Relaxed structures from a DFT study of an adlayer of NH on Ru/Si-terminated CsCl-type RuSi(110)

They can include metastable forms and reference structures, such as a clean host or a free molecule. Learned potentials proposed many of the starting structures, and made any amorphous part.

A slab (H8N8Ru32Si32), relaxed in rev-vdW-DF2 with the first 32 atoms held:
80
Lattice="10.1525 0 0 -3.3842 9.5719 0 0 0 22.5" pbc="T T F"
Ru 0.846 1.196 6
Si 3.384 1.196 6
Ru 5.922 1.196 6
Si 8.46 1.196 6
Si 0 3.59 6
Ru 2.538 3.59 6
Si 5.076 3.59 6
Ru 7.614 3.59 6
Ru -0.846 5.982 6
Si 1.692 5.982 6
Ru 4.23 5.982 6
Si 6.768 5.982 6
Si -1.692 8.375 6
Ru 0.846 8.375 6
Si 3.384 8.375 6
Ru 5.922 8.375 6
Si 0 0 8.072
Ru 2.538 0 8.072
Si 5.076 0 8.072
Ru 7.614 0 8.072
Ru -0.846 2.393 8.072
Si 1.692 2.393 8.072
Ru 4.23 2.393 8.072
Si 6.768 2.393 8.072
Si -1.692 4.786 8.072
Ru 0.846 4.786 8.072
Si 3.384 4.786 8.072
Ru 5.922 4.786 8.072
Ru -2.538 7.179 8.072
Si 0 7.179 8.072
Ru 2.538 7.179 8.072
Si 5.076 7.179 8.072
Ru 0.846 1.196 10.118
Si 3.384 1.197 10.14
Ru 5.922 1.197 10.118
Si 8.461 1.197 10.14
Si 0 3.59 10.14
Ru 2.538 3.59 10.118
Si 5.076 3.59 10.14
Ru 7.615 3.59 10.118
Ru -0.846 5.983 10.118
Si 1.692 5.983 10.14
Ru 4.23 5.982 10.118
Si 6.768 5.983 10.14
Si -1.692 8.376 10.14
Ru 0.846 8.376 10.118
Si 3.384 8.376 10.14
Ru 5.922 8.376 10.118
Ru 2.538 0 12.077
Ru 7.615 0 12.077
Ru -0.846 2.393 12.077
Ru 4.23 2.393 12.077
Ru 0.846 4.786 12.077
Ru 5.923 4.786 12.077
Ru -2.538 7.179 12.077
Ru 2.538 7.179 12.077
Si 0 0 12.279
Si 5.076 0 12.279
Si 1.692 2.393 12.279
Si 6.768 2.393 12.279
Si -1.692 4.786 12.279
Si 3.384 4.786 12.279
Si 0 7.179 12.279
Si 5.076 7.179 12.279
N 0.846 1.196 13.38
N 5.922 1.197 13.38
N 2.538 3.59 13.38
N 7.615 3.589 13.38
N -0.847 5.983 13.38
N 4.231 5.982 13.38
N 0.846 8.375 13.38
N 5.922 8.375 13.38
H 0.847 1.196 14.407
H 5.921 1.197 14.407
H 2.537 3.59 14.407
H 7.615 3.589 14.407
H -0.848 5.983 14.407
H 4.231 5.982 14.407
H 0.847 8.374 14.407
H 5.921 8.376 14.407

A slab (H8N8Ru32Si32), relaxed in rev-vdW-DF2 with the first 32 atoms held:
80
Lattice="10.1525 0 0 -3.3842 9.5719 0 0 0 22.5" pbc="T T F"
Ru 0.846 1.196 6
Si 3.384 1.196 6
Ru 5.922 1.196 6
Si 8.46 1.196 6
Si 0 3.59 6
Ru 2.538 3.59 6
Si 5.076 3.59 6
Ru 7.614 3.59 6
Ru -0.846 5.982 6
Si 1.692 5.982 6
Ru 4.23 5.982 6
Si 6.768 5.982 6
Si -1.692 8.375 6
Ru 0.846 8.375 6
Si 3.384 8.375 6
Ru 5.922 8.375 6
Si 0 0 8.072
Ru 2.538 0 8.072
Si 5.076 0 8.072
Ru 7.614 0 8.072
Ru -0.846 2.393 8.072
Si 1.692 2.393 8.072
Ru 4.23 2.393 8.072
Si 6.768 2.393 8.072
Si -1.692 4.786 8.072
Ru 0.846 4.786 8.072
Si 3.384 4.786 8.072
Ru 5.922 4.786 8.072
Ru -2.538 7.179 8.072
Si 0 7.179 8.072
Ru 2.538 7.179 8.072
Si 5.076 7.179 8.072
Ru -0.846 5.982 10.044
Si 3.373 1.204 10.124
Si 8.471 1.189 10.125
Si -0.039 3.608 10.095
Si 5.066 3.597 10.125
Ru 7.622 3.6 10.106
Si 1.662 6.013 10.095
Si 6.799 5.952 10.095
Si -1.654 8.357 10.095
Ru 0.838 8.365 10.106
Si 3.395 8.368 10.125
Ru 0.846 1.197 10.216
Ru 5.922 1.196 10.162
Ru 2.557 3.576 10.189
Ru 4.23 5.983 10.216
Ru 5.903 8.389 10.189
Ru 0.786 4.829 12.039
Ru -2.478 7.137 12.038
Ru 2.636 0.002 12.114
Ru 9.209 2.391 12.115
Ru 5.953 4.694 12.114
Ru 2.508 7.272 12.114
Ru 7.577 0.026 12.227
Ru 4.267 2.367 12.227
Si 1.435 2.612 12.239
Si 3.092 4.956 12.239
Si 5.368 7.009 12.239
Si -3.126 9.353 12.239
Si 5.109 0.047 12.313
Si 6.735 2.346 12.313
Si 8.451 4.773 12.279
Si 0.009 7.192 12.278
N 9.322 0.651 13.28
N 2.522 1.742 13.28
N 4.275 4.22 13.28
N 4.186 7.745 13.28
N 7.597 3.565 13.394
N -0.845 5.982 13.408
N 0.863 8.399 13.394
N 5.922 1.197 13.503
H 9.326 0.591 14.301
H 2.518 1.802 14.301
H 4.217 4.204 14.301
H 4.244 7.762 14.301
H 7.598 3.567 14.421
H -0.843 5.981 14.44
H 0.861 8.397 14.421
H 5.921 1.196 14.53

A slab (H9N9Ru32Si32), relaxed in rev-vdW-DF2 with the first 32 atoms held:
82
Lattice="10.1525 0 0 -3.3842 9.5719 0 0 0 22.5" pbc="T T F"
Ru 0.846 1.196 6
Si 3.384 1.196 6
Ru 5.922 1.196 6
Si 8.46 1.196 6
Si 0 3.59 6
Ru 2.538 3.59 6
Si 5.076 3.59 6
Ru 7.614 3.59 6
Ru -0.846 5.982 6
Si 1.692 5.982 6
Ru 4.23 5.982 6
Si 6.768 5.982 6
Si -1.692 8.375 6
Ru 0.846 8.375 6
Si 3.384 8.375 6
Ru 5.922 8.375 6
Si 0 0 8.072
Ru 2.538 0 8.072
Si 5.076 0 8.072
Ru 7.614 0 8.072
Ru -0.846 2.393 8.072
Si 1.692 2.393 8.072
Ru 4.23 2.393 8.072
Si 6.768 2.393 8.072
Si -1.692 4.786 8.072
Ru 0.846 4.786 8.072
Si 3.384 4.786 8.072
Ru 5.922 4.786 8.072
Ru -2.538 7.179 8.072
Si 0 7.179 8.072
Ru 2.538 7.179 8.072
Si 5.076 7.179 8.072
Ru 0.849 1.189 10.062
Si 3.314 1.231 10.11
Ru 2.551 3.581 10.06
Si 5.02 3.644 10.11
Ru 7.62 3.599 10.091
Ru -0.853 5.987 10.101
Ru 4.238 5.983 10.062
Si 6.723 6.02 10.124
Si -1.742 8.405 10.124
Ru 0.839 8.367 10.091
Ru 5.926 8.373 10.059
Ru 5.943 1.182 10.166
Si 8.514 1.162 10.157
Si 0.053 3.548 10.151
Si 1.748 5.946 10.151
Si 3.434 8.337 10.157
Ru 4.286 2.354 12.108
Ru 9.242 2.416 12.144
Ru 0.808 4.813 12.119
Ru 2.495 7.232 12.144
Ru 4.24 9.565 12.143
Ru 6.042 4.7 12.169
Si -1.618 4.771 12.216
Ru -2.426 7.1 12.171
Si 0.039 7.114 12.216
Ru -0.725 9.488 12.17
Si 6.834 2.381 12.269
Si 1.724 9.513 12.27
N 2.676 1.703 13.246
N 4.362 4.088 13.246
Si 9.759 0.327 13.26
Si 1.234 2.722 13.276
Si 2.922 5.108 13.276
N 6.09 6.449 13.288
Si 4.637 7.441 13.261
N -2.358 8.86 13.288
N 5.869 1.234 13.39
H 3.001 1.531 14.209
N 0.052 1.764 14.237
H 4.633 3.839 14.209
N 1.729 4.161 14.234
N 3.431 6.542 14.238
N 5.171 8.907 14.161
H 6.38 6.26 14.256
H -2.084 8.65 14.256
H 5.882 1.224 14.421
H 4.554 9.343 14.854
H -0.483 2.124 15.031
H 1.18 4.55 15.006
H 2.913 6.926 15.032

A slab (H9N9Ru32Si32), relaxed in rev-vdW-DF2 with the first 32 atoms held:
82
Lattice="10.1525 0 0 -3.3842 9.5719 0 0 0 22.5" pbc="T T F"
Ru 0.846 1.196 6
Si 3.384 1.196 6
Ru 5.922 1.196 6
Si 8.46 1.196 6
Si 0 3.59 6
Ru 2.538 3.59 6
Si 5.076 3.59 6
Ru 7.614 3.59 6
Ru -0.846 5.982 6
Si 1.692 5.982 6
Ru 4.23 5.982 6
Si 6.768 5.982 6
Si -1.692 8.375 6
Ru 0.846 8.375 6
Si 3.384 8.375 6
Ru 5.922 8.375 6
Si 0 0 8.072
Ru 2.538 0 8.072
Si 5.076 0 8.072
Ru 7.614 0 8.072
Ru -0.846 2.393 8.072
Si 1.692 2.393 8.072
Ru 4.23 2.393 8.072
Si 6.768 2.393 8.072
Si -1.692 4.786 8.072
Ru 0.846 4.786 8.072
Si 3.384 4.786 8.072
Ru 5.922 4.786 8.072
Ru -2.538 7.179 8.072
Si 0 7.179 8.072
Ru 2.538 7.179 8.072
Si 5.076 7.179 8.072
Ru 7.642 3.57 10.042
Ru 0.84 1.201 10.091
Ru 5.942 1.211 10.113
Si 3.327 1.256 10.111
Ru 2.533 3.616 10.085
Si 5.071 3.619 10.128
Ru -0.853 5.959 10.113
Si 1.72 5.963 10.13
Ru 4.25 5.969 10.076
Si 6.738 5.978 10.128
Si -1.767 8.41 10.111
Ru 0.854 8.37 10.125
Si 3.412 8.356 10.129
Ru 5.896 8.371 10.085
Si 8.502 1.184 10.171
Si 0.025 3.555 10.172
Ru 7.574 0.013 12.112
Ru 4.198 2.371 12.077
Ru 6.026 4.713 12.095
Ru 0.822 4.82 12.112
Ru 2.601 7.135 12.055
Ru -2.528 7.216 12.077
Ru -0.795 9.536 12.099
Si 6.66 2.386 12.212
Ru 9.143 2.509 12.2
Si -1.722 4.89 12.211
Si 0.106 7.181 12.264
Si 1.725 9.471 12.264
Si 3.324 4.62 12.546
Si 5.211 7.289 12.544
N 2.584 1.706 13.209
N -2.44 8.959 13.209
Si 9.653 0.382 13.282
Si 1.164 2.735 13.283
N 5.857 1.166 13.354
N 4.154 6.035 13.391
N -0.839 6.053 13.354
N 0.997 8.269 13.431
N 2.041 4.189 13.874
N 5.19 8.642 13.873
H 2.889 1.495 14.171
H -2.139 8.742 14.171
N -0.009 1.8 14.309
H 5.902 1.173 14.381
H -0.831 6.009 14.381
H 4.057 6.104 14.414
H 1.048 8.233 14.454
H 1.76 4.841 14.612
H 4.481 8.69 14.609
H -0.585 2.207 15.047

A slab (H9N9Ru32Si32), relaxed in rev-vdW-DF2 with the first 32 atoms held:
82
Lattice="10.1525 0 0 -3.3842 9.5719 0 0 0 22.5" pbc="T T F"
Ru 0.846 1.196 6
Si 3.384 1.196 6
Ru 5.922 1.196 6
Si 8.46 1.196 6
Si 0 3.59 6
Ru 2.538 3.59 6
Si 5.076 3.59 6
Ru 7.614 3.59 6
Ru -0.846 5.982 6
Si 1.692 5.982 6
Ru 4.23 5.982 6
Si 6.768 5.982 6
Si -1.692 8.375 6
Ru 0.846 8.375 6
Si 3.384 8.375 6
Ru 5.922 8.375 6
Si 0 0 8.072
Ru 2.538 0 8.072
Si 5.076 0 8.072
Ru 7.614 0 8.072
Ru -0.846 2.393 8.072
Si 1.692 2.393 8.072
Ru 4.23 2.393 8.072
Si 6.768 2.393 8.072
Si -1.692 4.786 8.072
Ru 0.846 4.786 8.072
Si 3.384 4.786 8.072
Ru 5.922 4.786 8.072
Ru -2.538 7.179 8.072
Si 0 7.179 8.072
Ru 2.538 7.179 8.072
Si 5.076 7.179 8.072
Ru 0.868 1.206 10.09
Si 3.36 1.215 10.141
Ru 5.908 1.187 10.116
Si 8.515 1.158 10.132
Si 0.035 3.572 10.125
Ru 2.548 3.603 10.071
Si 5.077 3.589 10.129
Ru 7.618 3.606 10.116
Ru -0.859 6.002 10.117
Si 1.701 5.976 10.119
Ru 4.221 5.969 10.072
Si 6.743 5.999 10.141
Si 3.412 8.348 10.125
Ru 0.823 8.381 10.117
Ru 5.921 8.351 10.09
Si -1.735 8.406 10.188
Ru 2.59 0 12.131
Ru 7.61 0.014 12.091
Ru 4.192 2.415 12.066
Ru 9.292 2.392 12.092
Ru 0.856 4.774 12.05
Ru 5.889 4.816 12.066
Ru -2.519 7.131 12.131
Ru 2.553 7.173 12.05
Si 3.362 4.801 12.181
Si 0.069 7.13 12.218
Si 5.133 0.026 12.265
Si 6.658 2.47 12.298
Si 8.455 4.723 12.266
Si 1.536 2.224 12.598
Si 5.182 7.38 12.596
N 9.209 0.667 13.214
N 2.559 3.553 13.336
N -0.797 5.934 13.327
N 4.27 5.973 13.336
N 0.908 8.344 13.327
Si -2.9 9.228 13.281
N 5.854 1.258 13.417
N 7.533 3.632 13.417
N 1.578 0.896 13.954
N 6.446 7.784 13.953
H 8.908 0.88 14.176
H 5.812 1.273 14.443
H 2.632 3.632 14.358
H 7.504 3.666 14.443
H -0.786 5.935 14.355
H 4.22 5.879 14.358
H 0.91 8.333 14.354
H 2.289 0.84 14.686
H 6.736 7.131 14.684

A slab (H9N9Ru32Si32), relaxed in rev-vdW-DF2 with the first 32 atoms held:
82
Lattice="10.1525 0 0 -3.3842 9.5719 0 0 0 22.5" pbc="T T F"
Ru 0.846 1.196 6
Si 3.384 1.196 6
Ru 5.922 1.196 6
Si 8.46 1.196 6
Si 0 3.59 6
Ru 2.538 3.59 6
Si 5.076 3.59 6
Ru 7.614 3.59 6
Ru -0.846 5.982 6
Si 1.692 5.982 6
Ru 4.23 5.982 6
Si 6.768 5.982 6
Si -1.692 8.375 6
Ru 0.846 8.375 6
Si 3.384 8.375 6
Ru 5.922 8.375 6
Si 0 0 8.072
Ru 2.538 0 8.072
Si 5.076 0 8.072
Ru 7.614 0 8.072
Ru -0.846 2.393 8.072
Si 1.692 2.393 8.072
Ru 4.23 2.393 8.072
Si 6.768 2.393 8.072
Si -1.692 4.786 8.072
Ru 0.846 4.786 8.072
Si 3.384 4.786 8.072
Ru 5.922 4.786 8.072
Ru -2.538 7.179 8.072
Si 0 7.179 8.072
Ru 2.538 7.179 8.072
Si 5.076 7.179 8.072
Ru 0.846 1.197 10.081
Si 3.332 1.225 10.117
Ru 5.945 1.201 10.113
Ru 2.537 3.61 10.091
Si 5.04 3.62 10.123
Ru 7.659 3.557 10.141
Ru -0.842 5.959 10.112
Si 1.711 5.979 10.123
Ru 4.226 5.986 10.075
Si 6.727 6.007 10.123
Si -1.736 8.415 10.117
Ru 0.837 8.382 10.051
Si 3.393 8.359 10.123
Ru 5.902 8.37 10.091
Si 8.511 1.161 10.184
Si 0.051 3.554 10.184
Ru 5.907 4.797 12.049
Ru 4.219 2.341 12.067
Ru 0.84 4.819 12.113
Ru -2.493 7.207 12.065
Ru 2.504 7.204 12.078
Ru 4.197 9.569 12.113
Si 6.676 2.41 12.218
Ru 9.28 2.412 12.196
Si 8.412 4.867 12.216
Si 0.116 7.174 12.232
Ru -0.7 9.469 12.168
Si 1.735 9.465 12.231
Si 3.335 4.616 12.495
Si 5.219 7.279 12.493
Si 9.72 0.303 13.252
N 5.885 1.178 13.347
N 2.665 1.66 13.273
Si 1.26 2.698 13.253
N 7.54 3.642 13.3
N -0.842 6.023 13.345
N -2.369 8.898 13.273
N 4.174 6.02 13.353
N 2.084 4.173 13.846
N 5.22 8.605 13.844
H 2.982 1.516 14.241
N 0.032 1.77 14.236
H -2.129 8.646 14.24
H 7.529 3.651 14.328
H 5.905 1.156 14.375
H -0.815 6.009 14.373
H 4.212 5.995 14.382
H 1.812 4.82 14.591
H 4.518 8.646 14.588
H -0.585 2.206 14.926

A slab (H10N10Ru32Si32), relaxed in rev-vdW-DF2 with the first 32 atoms held:
84
Lattice="10.1525 0 0 -3.3842 9.5719 0 0 0 22.5" pbc="T T F"
Ru 0.846 1.196 6
Si 3.384 1.196 6
Ru 5.922 1.196 6
Si 8.46 1.196 6
Si 0 3.59 6
Ru 2.538 3.59 6
Si 5.076 3.59 6
Ru 7.614 3.59 6
Ru -0.846 5.982 6
Si 1.692 5.982 6
Ru 4.23 5.982 6
Si 6.768 5.982 6
Si -1.692 8.375 6
Ru 0.846 8.375 6
Si 3.384 8.375 6
Ru 5.922 8.375 6
Si 0 0 8.072
Ru 2.538 0 8.072
Si 5.076 0 8.072
Ru 7.614 0 8.072
Ru -0.846 2.393 8.072
Si 1.692 2.393 8.072
Ru 4.23 2.393 8.072
Si 6.768 2.393 8.072
Si -1.692 4.786 8.072
Ru 0.846 4.786 8.072
Si 3.384 4.786 8.072
Ru 5.922 4.786 8.072
Ru -2.538 7.179 8.072
Si 0 7.179 8.072
Ru 2.538 7.179 8.072
Si 5.076 7.179 8.072
Ru 4.23 5.982 10.026
Ru 0.856 1.189 10.058
Si 3.327 1.243 10.121
Ru 5.946 1.198 10.084
Ru 2.541 3.608 10.071
Si 5.044 3.622 10.136
Ru 7.579 3.611 10.115
Ru -0.842 5.956 10.085
Si 1.718 5.965 10.134
Si 6.727 6.002 10.136
Si -1.755 8.413 10.121
Ru 0.856 8.366 10.114
Si 3.409 8.357 10.134
Ru 5.905 8.366 10.072
Si 8.5 1.166 10.17
Si 0.042 3.562 10.17
Ru 4.222 2.349 12.07
Ru 9.294 2.403 12.099
Ru 0.84 4.811 12.093
Ru 5.872 4.822 12.054
Ru 2.612 7.128 12.052
Ru -2.499 7.202 12.07
Ru -0.748 9.503 12.109
Ru 4.205 9.571 12.093
Si 6.741 2.461 12.283
Si 8.388 4.79 12.283
Si 0.131 7.13 12.269
Si 1.783 9.466 12.268
Si 3.269 4.565 12.558
Si 5.247 7.362 12.557
N 2.64 1.673 13.222
N -2.389 8.919 13.222
N 5.916 1.198 13.349
N -0.85 5.99 13.35
N 4.181 6.018 13.33
N 7.41 3.735 13.434
N 0.975 8.285 13.432
Si 9.783 0.467 13.471
Si 1.129 2.587 13.471
N 2.005 4.116 13.892
N 5.249 8.703 13.892
H 2.983 1.435 14.168
H -2.051 8.675 14.168
H 5.956 1.183 14.377
H -0.823 5.958 14.377
H 4.16 6.033 14.36
H 7.295 3.816 14.452
H 1 8.268 14.458
H 1.735 4.775 14.629
H 4.536 8.738 14.627
N 0.36 1.54 14.762
H -0.238 1.963 15.478

A slab (H10N10Ru32Si32), relaxed in rev-vdW-DF2 with the first 32 atoms held:
84
Lattice="10.1525 0 0 -3.3842 9.5719 0 0 0 22.5" pbc="T T F"
Ru 0.846 1.196 6
Si 3.384 1.196 6
Ru 5.922 1.196 6
Si 8.46 1.196 6
Si 0 3.59 6
Ru 2.538 3.59 6
Si 5.076 3.59 6
Ru 7.614 3.59 6
Ru -0.846 5.982 6
Si 1.692 5.982 6
Ru 4.23 5.982 6
Si 6.768 5.982 6
Si -1.692 8.375 6
Ru 0.846 8.375 6
Si 3.384 8.375 6
Ru 5.922 8.375 6
Si 0 0 8.072
Ru 2.538 0 8.072
Si 5.076 0 8.072
Ru 7.614 0 8.072
Ru -0.846 2.393 8.072
Si 1.692 2.393 8.072
Ru 4.23 2.393 8.072
Si 6.768 2.393 8.072
Si -1.692 4.786 8.072
Ru 0.846 4.786 8.072
Si 3.384 4.786 8.072
Ru 5.922 4.786 8.072
Ru -2.538 7.179 8.072
Si 0 7.179 8.072
Ru 2.538 7.179 8.072
Si 5.076 7.179 8.072
Ru 0.852 1.193 10.041
Ru 2.551 3.581 10.039
Ru 7.616 3.589 10.044
Ru 4.236 5.979 10.041
Ru 0.848 8.375 10.044
Ru 5.935 8.367 10.039
Si 3.325 1.236 10.13
Ru 5.871 1.233 10.137
Si 5.019 3.632 10.13
Ru -0.897 6.019 10.137
Si 6.709 6.022 10.13
Si -1.749 8.418 10.13
Si 8.527 1.184 10.168
Si 0.034 3.531 10.168
Si 1.759 5.97 10.168
Si 3.418 8.317 10.168
Ru 4.285 2.354 12.141
Ru 0.882 4.761 12.057
Ru -2.483 7.14 12.141
Ru 4.266 9.547 12.057
Ru 9.22 2.455 12.15
Ru 6.044 4.7 12.156
Ru 2.451 7.241 12.15
Ru -0.725 9.486 12.156
Si 6.84 2.316 12.259
Si -1.595 4.745 12.259
Si 0.071 7.102 12.259
Si 1.789 9.531 12.259
N 2.658 1.686 13.254
N 4.372 4.111 13.254
N 6.042 6.472 13.254
N -2.396 8.897 13.254
N 5.943 1.182 13.42
N -0.825 5.968 13.42
Si 9.583 0.199 13.52
Si 1.314 2.864 13.52
Si 2.814 4.985 13.52
Si 4.698 7.649 13.521
H 3.027 1.449 14.189
N 0.022 1.779 14.191
H 4.719 3.842 14.189
H 6.411 6.235 14.189
N 3.406 6.565 14.191
H -2.049 8.628 14.189
H 6.017 1.129 14.444
H -0.751 5.915 14.444
N 2.008 3.964 14.749
N 5.393 8.75 14.749
H -0.577 2.203 14.906
H 2.807 6.989 14.906
H 2.423 3.672 15.647
H 5.807 8.458 15.647

A slab (H10N10Ru32Si32), relaxed in rev-vdW-DF2 with the first 32 atoms held:
84
Lattice="10.1525 0 0 -3.3842 9.5719 0 0 0 22.5" pbc="T T F"
Ru 0.846 1.196 6
Si 3.384 1.196 6
Ru 5.922 1.196 6
Si 8.46 1.196 6
Si 0 3.59 6
Ru 2.538 3.59 6
Si 5.076 3.59 6
Ru 7.614 3.59 6
Ru -0.846 5.982 6
Si 1.692 5.982 6
Ru 4.23 5.982 6
Si 6.768 5.982 6
Si -1.692 8.375 6
Ru 0.846 8.375 6
Si 3.384 8.375 6
Ru 5.922 8.375 6
Si 0 0 8.072
Ru 2.538 0 8.072
Si 5.076 0 8.072
Ru 7.614 0 8.072
Ru -0.846 2.393 8.072
Si 1.692 2.393 8.072
Ru 4.23 2.393 8.072
Si 6.768 2.393 8.072
Si -1.692 4.786 8.072
Ru 0.846 4.786 8.072
Si 3.384 4.786 8.072
Ru 5.922 4.786 8.072
Ru -2.538 7.179 8.072
Si 0 7.179 8.072
Ru 2.538 7.179 8.072
Si 5.076 7.179 8.072
Ru 7.615 3.612 10.043
Ru 4.232 5.981 10.046
Ru 5.926 8.374 10.042
Ru 0.84 1.204 10.054
Si 3.32 1.238 10.124
Ru 5.94 1.193 10.127
Si 8.502 1.183 10.142
Ru 2.545 3.589 10.067
Si 5.029 3.645 10.115
Ru -0.81 5.97 10.112
Si 6.701 6.013 10.126
Si -1.747 8.409 10.126
Ru 0.833 8.385 10.091
Si 0.047 3.563 10.171
Si 1.735 5.926 10.175
Si 3.454 8.355 10.173
Ru 2.553 0.015 12.069
Ru 7.668 0.01 12.095
Ru 4.314 2.371 12.102
Ru 9.223 2.449 12.117
Ru 0.816 4.82 12.146
Ru 7.598 7.13 12.061
Ru 2.55 7.156 12.079
Si 6.836 2.319 12.244
Si -1.638 4.734 12.207
Ru 6.047 4.655 12.176
Si -0.027 7.254 12.258
Si 1.765 9.488 12.265
Si 6.745 9.507 12.849
N 2.69 1.74 13.199
Si 1.251 2.718 13.206
N 4.355 4.085 13.28
N -0.912 6.035 13.331
N 6.076 6.425 13.268
N 5.963 1.142 13.377
N 0.801 8.423 13.405
Si 3.037 5.279 13.541
Si 4.537 7.311 13.488
N 0.129 1.503 13.889
N 5.359 8.849 13.925
H 2.972 1.516 14.164
H 4.661 3.768 14.214
N 1.751 4.161 14.189
H 6.463 6.242 14.206
H 6.021 1.098 14.404
H -0.9 6.024 14.361
H 0.813 8.412 14.432
H -0.442 1.645 14.725
H 4.983 9.447 14.667
N 3.709 6.384 14.78
H 1.089 4.57 14.855
H 4.162 6.072 15.652

A slab (H10N10Ru32Si32), relaxed in rev-vdW-DF2 with the first 32 atoms held:
84
Lattice="10.1525 0 0 -3.3842 9.5719 0 0 0 22.5" pbc="T T F"
Ru 0.846 1.196 6
Si 3.384 1.196 6
Ru 5.922 1.196 6
Si 8.46 1.196 6
Si 0 3.59 6
Ru 2.538 3.59 6
Si 5.076 3.59 6
Ru 7.614 3.59 6
Ru -0.846 5.982 6
Si 1.692 5.982 6
Ru 4.23 5.982 6
Si 6.768 5.982 6
Si -1.692 8.375 6
Ru 0.846 8.375 6
Si 3.384 8.375 6
Ru 5.922 8.375 6
Si 0 0 8.072
Ru 2.538 0 8.072
Si 5.076 0 8.072
Ru 7.614 0 8.072
Ru -0.846 2.393 8.072
Si 1.692 2.393 8.072
Ru 4.23 2.393 8.072
Si 6.768 2.393 8.072
Si -1.692 4.786 8.072
Ru 0.846 4.786 8.072
Si 3.384 4.786 8.072
Ru 5.922 4.786 8.072
Ru -2.538 7.179 8.072
Si 0 7.179 8.072
Ru 2.538 7.179 8.072
Si 5.076 7.179 8.072
Ru 0.853 1.174 10.044
Ru 2.552 3.587 10.048
Ru 7.615 3.571 10.039
Ru -0.808 5.985 10.015
Si 3.337 1.243 10.116
Ru 5.899 1.216 10.106
Si -0.009 3.568 10.123
Si 5.047 3.626 10.149
Ru 4.251 5.982 10.056
Si 6.787 5.962 10.129
Si 3.396 8.348 10.107
Ru 5.904 8.339 10.1
Si -1.725 8.387 10.121
Ru 0.873 8.406 10.101
Si 8.476 1.159 10.156
Si 1.728 5.962 10.168
Ru 9.236 2.41 12.101
Ru 0.725 4.766 12.083
Ru 5.935 4.77 12.121
Ru 2.553 7.136 12.113
Ru -2.452 7.158 12.065
Ru -0.756 9.551 12.112
Ru 4.152 9.552 12.083
Ru 4.263 2.357 12.15
Si 1.72 9.501 12.278
Si 5.098 7.196 12.351
Si 6.86 2.454 12.548
Si -0.009 7.016 12.591
Si 8.393 4.81 12.797
Si 9.641 0.281 13.213
N 2.599 1.727 13.242
Si 2.835 5.109 13.18
N -2.418 8.921 13.156
Si 1.133 2.698 13.323
N 4.306 4.149 13.251
N 5.962 1.131 13.441
N 0.912 8.315 13.479
N 7.197 3.831 13.766
N -1.236 6.269 13.773
N 5.202 8.506 13.763
H -2.138 8.719 14.128
H 2.908 1.494 14.2
H 4.551 3.902 14.222
N 1.657 4.17 14.215
N -0.065 1.691 14.252
H 6.02 1 14.461
H 1.018 8.342 14.502
H 4.497 8.498 14.505
H 6.8 4.04 14.693
H -1.605 6.598 14.677
H 1.047 4.651 14.881
H -0.689 2.105 14.95

A slab (H12N12Ru32Si32), relaxed in rev-vdW-DF2 with the first 32 atoms held:
88
Lattice="10.1525 0 0 -3.3842 9.5719 0 0 0 22.5" pbc="T T F"
Ru 0.846 1.196 6
Si 3.384 1.196 6
Ru 5.922 1.196 6
Si 8.46 1.196 6
Si 0 3.59 6
Ru 2.538 3.59 6
Si 5.076 3.59 6
Ru 7.614 3.59 6
Ru -0.846 5.982 6
Si 1.692 5.982 6
Ru 4.23 5.982 6
Si 6.768 5.982 6
Si -1.692 8.375 6
Ru 0.846 8.375 6
Si 3.384 8.375 6
Ru 5.922 8.375 6
Si 0 0 8.072
Ru 2.538 0 8.072
Si 5.076 0 8.072
Ru 7.614 0 8.072
Ru -0.846 2.393 8.072
Si 1.692 2.393 8.072
Ru 4.23 2.393 8.072
Si 6.768 2.393 8.072
Si -1.692 4.786 8.072
Ru 0.846 4.786 8.072
Si 3.384 4.786 8.072
Ru 5.922 4.786 8.072
Ru -2.538 7.179 8.072
Si 0 7.179 8.072
Ru 2.538 7.179 8.072
Si 5.076 7.179 8.072
Ru 0.875 1.176 10.042
Ru 5.922 1.196 10.023
Ru 2.567 3.569 10.042
Ru 7.614 3.59 10.023
Ru -0.846 5.983 10.023
Ru 4.259 5.962 10.041
Ru 0.846 8.376 10.023
Ru 5.952 8.355 10.041
Si 3.372 1.205 10.146
Si 8.474 1.187 10.142
Si 0.014 3.58 10.142
Si 5.064 3.598 10.145
Si 1.706 5.973 10.142
Si 6.756 5.992 10.145
Si -1.705 8.384 10.145
Si 3.398 8.366 10.142
Ru 7.529 0.06 12.104
Ru 9.22 2.454 12.104
Ru 0.76 4.847 12.104
Ru 2.453 7.239 12.104
Ru 4.33 2.323 12.161
Ru 6.021 4.716 12.161
Ru -2.439 7.109 12.161
Ru -0.747 9.502 12.161
Si 6.82 2.357 12.882
Si -1.641 4.75 12.882
Si 0.052 7.143 12.882
Si 1.745 9.535 12.881
Si 9.633 0.368 13.217
N 2.61 1.744 13.168
Si 1.172 2.761 13.217
N 4.302 4.137 13.168
Si 2.864 5.154 13.217
N 5.994 6.53 13.169
Si 4.556 7.547 13.218
N -2.467 8.923 13.168
N 5.581 1.439 13.901
N 7.27 3.833 13.9
N -1.19 6.226 13.901
N 0.504 8.618 13.901
H 2.872 1.558 14.15
N 0.014 1.786 14.192
H 4.565 3.951 14.151
N 1.705 4.178 14.192
H 6.257 6.343 14.151
N 3.396 6.572 14.193
H -2.204 8.737 14.151
N 5.089 8.965 14.193
H 5.186 1.717 14.813
H 6.876 4.111 14.813
H -1.583 6.505 14.813
H 0.11 8.898 14.813
H -0.561 2.192 14.936
H 1.13 4.585 14.936
H 2.821 6.979 14.936
H 4.513 9.373 14.935
